Relaxed crystal structures

Ti8RhCu3 (P4/mmm), relaxed in r2SCAN:
{"group": "P4/mmm", "cell": {"a": 2.979, "c": 20.631}, "sites": [["Ti", "2g", 0, 0, 0.1668], ["Ti", "2g", 0, 0, 0.3291], ["Ti", "2h", 0.5, 0.5, 0.0787], ["Ti", "2h", 0.5, 0.5, 0.4191], ["Rh", "1a", 0, 0, 0], ["Cu", "1b", 0, 0, 0.5], ["Cu", "2h", 0.5, 0.5, 0.2475]]}

TiPt5Be4 (P4/mmm), relaxed in r2SCAN:
{"group": "P4/mmm", "cell": {"a": 2.805, "c": 15.383}, "sites": [["Ti", "1a", 0, 0, 0], ["Pt", "1d", 0.5, 0.5, 0.5], ["Pt", "2h", 0.5, 0.5, 0.1273], ["Pt", "2h", 0.5, 0.5, 0.3149], ["Be", "2g", 0, 0, 0.2185], ["Be", "2g", 0, 0, 0.4065]]}

TiPt6Al (Fm-3m), relaxed in r2SCAN:
{"group": "Fm-3m", "cell": {"a": 7.809}, "sites": [["Ti", "4a", 0, 0, 0], ["Al", "4b", 0.5, 0.5, 0.5], ["Pt", "24d", 0, 0.25, 0.25]]}
